Relaxed structures: F-43m ZnTe(110) on P63mc CdS(11-20)

6 cells of ZnTe(110) on 3 of CdS(11-20), with [1-1-2] along [1-100]; the film is strained by −3.6% and −3.8% in the plane and +3.0% along its normal. The learned potential PET-MAD placed the film on the substrate, for up to three pairs of terminations. DFT then relaxed up to 6 Å on each side of the interface, with the rest of the substrate held and the rest of the film rigid, and the same atoms of each slab alone.

The interface (54 Cd, 54 S, 54 Te and 54 Zn atoms), relaxed in r2SCAN+rVV10:
216
Lattice="0 7.1867 0 -20.2823 0 0 0 0 50.4" pbc="T T F"
S -19.54 2.268 6.793
S -12.779 2.268 6.793
S -6.018 2.268 6.793
S -16.159 4.918 6.797
S -9.399 4.918 6.797
S -2.638 4.918 6.797
Cd -17.235 2.802 7.412
Cd -10.474 2.802 7.412
Cd -3.713 2.802 7.412
Cd -13.854 4.382 7.411
Cd -7.093 4.382 7.411
Cd -0.332 4.382 7.411
Cd -13.53 1.165 8.915
Cd -6.769 1.165 8.915
Cd -0.008 1.165 8.915
Cd -16.911 6.02 8.918
Cd -10.15 6.02 8.918
Cd -3.39 6.02 8.918
S -16.096 1.238 9.015
S -9.335 1.238 9.015
S -2.574 1.238 9.015
S -19.477 5.948 9.014
S -12.716 5.948 9.014
S -5.955 5.948 9.014
S -19.473 2.373 11.036
S -12.713 2.373 11.036
S -5.952 2.373 11.036
S -16.093 4.813 11.038
S -9.332 4.813 11.038
S -2.571 4.813 11.038
Cd -16.926 2.417 11.108
Cd -10.165 2.417 11.108
Cd -3.404 2.417 11.108
Cd -13.544 4.767 11.108
Cd -6.784 4.767 11.108
Cd -0.023 4.767 11.108
Cd -20.28 1.198 13.133
S -16.059 1.198 13.133
Cd -13.519 1.198 13.133
S -9.299 1.198 13.133
Cd -6.758 1.198 13.133
S -2.538 1.198 13.133
S -19.44 5.989 13.133
Cd -16.899 5.989 13.133
S -12.679 5.989 13.133
Cd -10.138 5.989 13.133
S -5.918 5.989 13.133
Cd -3.378 5.989 13.133
S -19.44 2.396 15.208
Cd -16.899 2.396 15.208
S -12.679 2.396 15.208
Cd -10.138 2.396 15.208
S -5.918 2.396 15.208
Cd -3.378 2.396 15.208
Cd -20.28 4.791 15.208
S -16.059 4.791 15.208
Cd -13.519 4.791 15.208
S -9.299 4.791 15.208
Cd -6.758 4.791 15.208
S -2.538 4.791 15.208
Cd -20.28 1.198 17.283
S -16.059 1.198 17.283
Cd -13.519 1.198 17.283
S -9.299 1.198 17.283
Cd -6.758 1.198 17.283
S -2.538 1.198 17.283
S -19.44 5.989 17.283
Cd -16.899 5.989 17.283
S -12.679 5.989 17.283
Cd -10.138 5.989 17.283
S -5.918 5.989 17.283
Cd -3.378 5.989 17.283
S -19.405 2.59 19.237
Cd -3.396 2.629 19.208
Cd -10.229 2.333 19.344
S -5.925 2.446 19.342
S -16.053 4.642 19.281
Cd -13.51 4.602 19.284
S -9.386 4.717 19.346
Cd -6.867 4.804 19.316
Cd -16.871 2.248 19.436
Cd -20.236 4.965 19.416
S -2.506 5.001 19.423
S -12.746 2.145 19.498
S -19.22 6.539 21.15
Cd -3.57 6.518 21.17
S -9.266 1.005 21.279
S -6.019 6.074 21.341
S -16.075 0.774 21.36
S -2.568 1.651 21.394
Cd -0.06 1.653 21.377
Cd -13.55 0.656 21.475
Cd -6.752 1.316 21.484
S -12.712 5.426 21.538
Cd -10.22 5.84 21.501
Cd -16.793 5.504 21.576
Cd -0.309 5.515 22.868
S -19.509 3.313 23.139
Cd -17.23 1.867 23.318
Cd -10.187 2.11 23.305
Cd -3.26 3.086 23.354
Cd -13.575 3.807 23.434
S -16.031 4.018 23.425
S -9.213 4.555 23.442
S -2.664 5.691 23.362
S -5.736 2.514 23.501
Cd -6.717 4.867 23.48
S -12.578 1.391 23.69
Te -15.568 6.629 25.424
Te -19.096 0.896 25.55
Zn -19.94 3.316 25.483
Zn -6.331 1.619 25.563
Zn -13.045 7.164 25.557
Zn -9.712 4.124 25.708
Zn -3.063 5.896 25.71
Te -5.625 6.274 25.664
Te -8.915 1.588 25.757
Te -12.257 4.599 25.774
Te -2.188 3.458 25.915
Zn -16.698 1.47 26.354
Te -19.009 4.822 27.646
Zn -16.454 5.479 27.638
Te -2.169 0.06 27.83
Zn -13.009 3.197 27.848
Te -12.274 0.719 27.928
Te -5.558 2.694 27.864
Te -8.895 5.226 27.927
Zn -6.316 5.184 27.936
Zn -19.864 0.056 27.953
Zn -9.718 0.486 27.967
Te -15.611 3.025 27.992
Zn -3.009 2.481 28.148
Te -19.048 1.434 30.036
Zn -19.741 3.941 30.036
Te -15.715 6.402 30.032
Zn -13.138 6.582 30.034
Zn -6.332 1.603 30.109
Zn -16.461 1.682 30.095
Te -2.067 3.851 30.127
Zn -9.727 4.057 30.098
Te -5.499 6.335 30.118
Zn -2.921 6.289 30.143
Te -8.902 1.61 30.153
Te -12.299 4.13 30.164
Zn -19.841 0.421 32.312
Te -12.28 0.361 32.312
Zn -9.7 0.421 32.312
Te -2.139 0.361 32.312
Te -15.66 2.756 32.312
Zn -13.08 2.816 32.312
Te -5.519 2.756 32.312
Zn -2.939 2.816 32.312
Te -19.041 5.152 32.312
Zn -16.46 5.212 32.312
Te -8.9 5.152 32.312
Zn -6.319 5.212 32.312
Te -19.041 1.558 34.528
Zn -16.46 1.618 34.527
Te -8.9 1.558 34.528
Zn -6.319 1.618 34.527
Zn -19.841 4.014 34.527
Te -12.28 3.954 34.528
Zn -9.7 4.014 34.527
Te -2.139 3.954 34.528
Te -15.66 6.349 34.528
Te -5.519 6.349 34.528
Zn -13.08 6.41 34.527
Zn -2.939 6.41 34.527
Zn -19.841 0.421 36.743
Te -12.28 0.361 36.743
Zn -9.7 0.421 36.743
Te -2.139 0.361 36.743
Te -15.66 2.756 36.743
Zn -13.08 2.816 36.743
Te -5.519 2.756 36.743
Zn -2.939 2.816 36.743
Te -19.041 5.152 36.743
Zn -16.46 5.212 36.743
Te -8.9 5.152 36.743
Zn -6.319 5.212 36.743
Zn -16.477 1.601 38.914
Zn -6.335 1.601 38.914
Zn -19.857 3.996 38.914
Zn -9.716 3.996 38.914
Zn -13.096 6.392 38.914
Zn -2.955 6.392 38.914
Te -19.062 1.534 38.989
Te -8.921 1.534 38.989
Te -12.302 3.93 38.989
Te -2.16 3.93 38.989
Te -15.682 6.325 38.989
Te -5.541 6.325 38.989
Te -12.288 0.359 41.115
Te -2.147 0.359 41.115
Te -15.669 2.755 41.115
Te -5.528 2.755 41.115
Te -19.049 5.15 41.115
Te -8.908 5.15 41.115
Zn -19.834 0.44 41.281
Zn -9.693 0.44 41.281
Zn -13.073 2.836 41.281
Zn -2.932 2.836 41.281
Zn -16.454 5.231 41.281
Zn -6.313 5.231 41.281
Zn -16.758 1.214 42.842
Zn -6.617 1.214 42.842
Zn -20.139 3.609 42.842
Zn -9.998 3.609 42.842
Zn -13.378 6.005 42.842
Zn -3.237 6.005 42.842
Te -19.169 1.393 43.629
Te -9.028 1.393 43.629
Te -12.409 3.788 43.629
Te -2.268 3.788 43.629
Te -15.789 6.184 43.629
Te -5.648 6.184 43.629

The strained slab of F-43m ZnTe(110) alone (54 Te and 54 Zn atoms), relaxed in r2SCAN+rVV10:
108
Lattice="0 7.1867 0 -20.2823 0 0 0 0 32" pbc="T T F"
Te -19.157 1.393 6.901
Te -9.017 1.393 6.899
Te -12.396 3.788 6.9
Te -2.255 3.789 6.9
Te -15.776 6.183 6.899
Te -5.636 6.183 6.899
Zn -16.746 1.213 7.687
Zn -6.606 1.213 7.687
Zn -20.127 3.609 7.686
Zn -9.986 3.609 7.686
Zn -13.366 6.004 7.686
Zn -3.225 6.005 7.686
Zn -19.824 0.438 9.248
Zn -9.682 0.438 9.247
Zn -13.063 2.834 9.248
Zn -2.922 2.834 9.248
Zn -16.443 5.23 9.248
Zn -6.302 5.23 9.248
Te -12.277 0.358 9.414
Te -2.137 0.357 9.415
Te -15.659 2.753 9.415
Te -5.517 2.753 9.414
Te -19.039 5.147 9.415
Te -8.897 5.149 9.414
Te -19.053 1.532 11.541
Te -8.911 1.531 11.541
Te -12.291 3.928 11.541
Te -2.15 3.927 11.541
Te -15.672 6.323 11.541
Te -5.532 6.323 11.541
Zn -16.467 1.598 11.612
Zn -6.326 1.599 11.612
Zn -19.847 3.994 11.613
Zn -9.705 3.994 11.612
Zn -13.086 6.39 11.612
Zn -2.946 6.389 11.613
Zn -19.831 0.417 13.784
Te -12.27 0.357 13.784
Zn -9.69 0.417 13.784
Te -2.129 0.357 13.784
Te -15.651 2.753 13.784
Zn -13.07 2.813 13.784
Te -5.51 2.753 13.784
Zn -2.929 2.813 13.784
Te -19.031 5.148 13.784
Te -8.89 5.148 13.784
Zn -16.451 5.208 13.784
Zn -6.31 5.208 13.784
Te -19.031 1.555 16
Zn -16.451 1.615 16
Te -8.89 1.555 16
Zn -6.31 1.615 16
Zn -19.831 4.011 16
Te -12.27 3.95 16
Zn -9.69 4.011 16
Te -2.129 3.95 16
Te -15.651 6.346 16
Te -5.51 6.346 16
Zn -13.07 6.406 16
Zn -2.929 6.406 16
Zn -19.831 0.417 18.215
Te -12.27 0.357 18.215
Zn -9.69 0.417 18.215
Te -2.129 0.357 18.215
Te -15.651 2.753 18.215
Zn -13.07 2.813 18.215
Te -5.51 2.753 18.215
Zn -2.929 2.813 18.215
Te -19.031 5.148 18.215
Te -8.89 5.148 18.215
Zn -16.451 5.208 18.215
Zn -6.31 5.208 18.215
Zn -16.467 1.598 20.387
Zn -6.326 1.598 20.387
Zn -19.847 3.993 20.387
Zn -9.706 3.993 20.387
Zn -13.087 6.389 20.387
Zn -2.945 6.389 20.387
Te -19.053 1.531 20.461
Te -8.912 1.531 20.461
Te -12.292 3.926 20.461
Te -2.151 3.926 20.461
Te -15.672 6.322 20.461
Te -5.531 6.322 20.461
Te -12.279 0.356 22.588
Te -2.138 0.356 22.588
Te -15.659 2.751 22.588
Te -5.518 2.751 22.588
Te -19.04 5.147 22.588
Te -8.898 5.147 22.588
Zn -19.825 0.437 22.753
Zn -9.684 0.437 22.753
Zn -13.064 2.833 22.753
Zn -2.923 2.833 22.753
Zn -16.444 5.228 22.753
Zn -6.303 5.228 22.753
Zn -16.749 1.21 24.314
Zn -6.608 1.21 24.314
Zn -20.129 3.606 24.314
Zn -9.988 3.606 24.314
Zn -13.368 6.001 24.314
Zn -3.227 6.001 24.314
Te -19.16 1.39 25.101
Te -9.019 1.39 25.101
Te -12.399 3.785 25.101
Te -2.258 3.785 25.101
Te -15.779 6.181 25.101
Te -5.638 6.181 25.101
